Relaxed structures: Pnma SrZnO2(001) on P63/mmc InGaO3(0001)

1 cell of SrZnO2(001) on 2 of InGaO3(0001), with [010] along [2-1-10]; the film is strained by −0.3% and −0.7% in the plane and +0.3% along its normal. The learned potential PET-MAD placed the film on the substrate, for up to three pairs of terminations. DFT then relaxed up to 6 Å on each side of the interface, with the rest of the substrate held and the rest of the film rigid, and the same atoms of each slab alone.

The interface (6 Ga, 6 In, 34 O, 8 Sr and 8 Zn atoms), relaxed in r2SCAN+rVV10:
62
Lattice="-1.6608 2.8765 0 -4.9823 -2.8765 0 0 0 56" pbc="T T F"
O -3.718 -0.233 7.311
Ga -4.609 1.171 8.011
O -3.278 -1.892 9.793
O -1.703 0.935 9.875
In -0.042 -0.024 10.831
In -3.291 0.019 10.987
O -4.972 -0.952 11.918
O -1.672 -0.963 11.994
Ga -4.982 -0.959 13.912
Ga -1.661 -0.959 13.912
O -3.322 0 13.912
O 0 0 13.912
O -4.982 -0.959 15.867
O -1.661 -0.959 15.867
In -3.322 0 16.918
In 0 0 16.918
O -3.321 -1.918 17.97
O -1.661 0.959 17.97
Ga -3.321 -1.918 19.925
O -3.322 0 19.925
O 0 0 19.925
Ga -1.661 0.959 19.925
O -1.632 0.975 21.846
O -5.007 0.944 21.913
In -1.693 2.857 22.875
In -3.273 0.027 22.977
O -3.295 1.933 23.943
O -4.984 -0.962 24.066
Ga -5.153 -1.062 25.851
O -1.681 2.86 26.486
O -4 -0.398 27.162
Zn -5.278 0.782 28.127
Sr -2.013 0.749 28.152
O -6.527 0.06 29.451
O -4.025 1.505 29.561
Sr -4.49 -0.681 30.848
Zn -2.775 2.226 30.869
O -1.678 0.942 31.887
O -5.073 0.902 32.786
Zn -3.969 -0.378 33.806
Sr -2.248 2.527 33.823
O -2.698 0.342 35.09
O -5.19 -1.095 35.25
Sr -4.739 1.089 36.517
Zn -1.478 1.061 36.533
O -2.582 2.34 37.555
O -4.152 -0.504 38.462
Sr -1.997 0.746 39.5
Zn -5.258 0.771 39.483
O -6.529 0.05 40.764
O -4.037 1.486 40.929
Sr -4.487 -0.694 42.194
Zn -2.768 2.212 42.21
O -1.661 0.936 43.231
O -5.06 0.894 44.114
Zn -3.892 -0.35 45.093
Sr -2.154 2.573 45.214
O -2.629 0.381 46.343
O -5.049 -1.016 46.654
Sr -4.545 1.191 47.719
Zn -1.355 1.117 47.961
O -2.583 2.326 48.677

The strained slab of Pnma SrZnO2(001) alone (16 O, 8 Sr and 8 Zn atoms), relaxed in r2SCAN+rVV10:
32
Lattice="-1.6608 2.8765 0 -4.9823 -2.8765 0 0 0 34.56" pbc="T T F"
O -4.11 -0.464 6.609
Zn -5.356 0.734 7.321
Sr -2.167 0.657 7.573
O -1.666 2.864 8.627
O -4.087 1.467 8.947
Sr -4.562 -0.725 10.083
Zn -2.825 2.195 10.2
O -1.643 0.959 11.172
O -5.052 0.912 12.058
Zn -3.948 -0.369 13.079
Sr -2.227 2.537 13.095
O -2.677 0.352 14.362
O -5.169 -1.085 14.523
Sr -4.718 1.098 15.789
Zn -1.457 1.07 15.805
O -2.561 2.35 16.827
O -4.131 -0.494 17.735
Zn -5.237 0.781 18.755
Sr -1.976 0.755 18.772
O -6.508 0.06 20.037
O -4.016 1.496 20.202
Sr -4.466 -0.684 21.466
Zn -2.747 2.222 21.482
O -1.64 0.945 22.503
O -5.039 0.903 23.386
Zn -3.871 -0.341 24.365
Sr -2.133 2.583 24.486
O -2.608 0.391 25.616
O -5.028 -1.007 25.926
Sr -4.524 1.2 26.991
Zn -1.334 1.127 27.234
O -2.562 2.335 27.949
